Relaxed crystal structures

CuPdF6 (R-3), relaxed in r2SCAN:
{"group": "R-3", "cell": {"a": 4.924, "c": 13.609}, "sites": [["Cu", "3a", 0, 0, 0], ["Pd", "3b", 0, 0, 0.5], ["F", "18f", 0.0045, 0.3577, 0.2494]]}

MnOsF6 (R-3), relaxed in r2SCAN:
{"group": "R-3", "cell": {"a": 5.091, "c": 14.317}, "sites": [["Mn", "3a", 0, 0, 0], ["Os", "3b", 0, 0, 0.5], ["F", "18f", 0.0143, 0.3685, 0.2475]]}

MnTcF6 (R-3), relaxed in r2SCAN:
{"group": "R-3", "cell": {"a": 5.157, "c": 14.144}, "sites": [["Mn", "3a", 0, 0, 0], ["Tc", "3b", 0, 0, 0.5], ["F", "18f", 0.0135, 0.3762, 0.2469]]}

MnRuF6 (R-3), relaxed in r2SCAN:
{"group": "R-3", "cell": {"a": 5.081, "c": 13.853}, "sites": [["Mn", "3a", 0, 0, 0], ["Ru", "3b", 0, 0, 0.5], ["F", "18f", 0.0098, 0.3676, 0.2473]]}

NiF3 (R-3), relaxed in HSE06:
{"group": "R-3", "cell": {"a": 4.887, "c": 12.985}, "sites": [["Ni", "3a", 0, 0, 0], ["Ni", "3b", 0, 0, 0.5], ["F", "18f", 0.0243, 0.385, 0.2454]]}
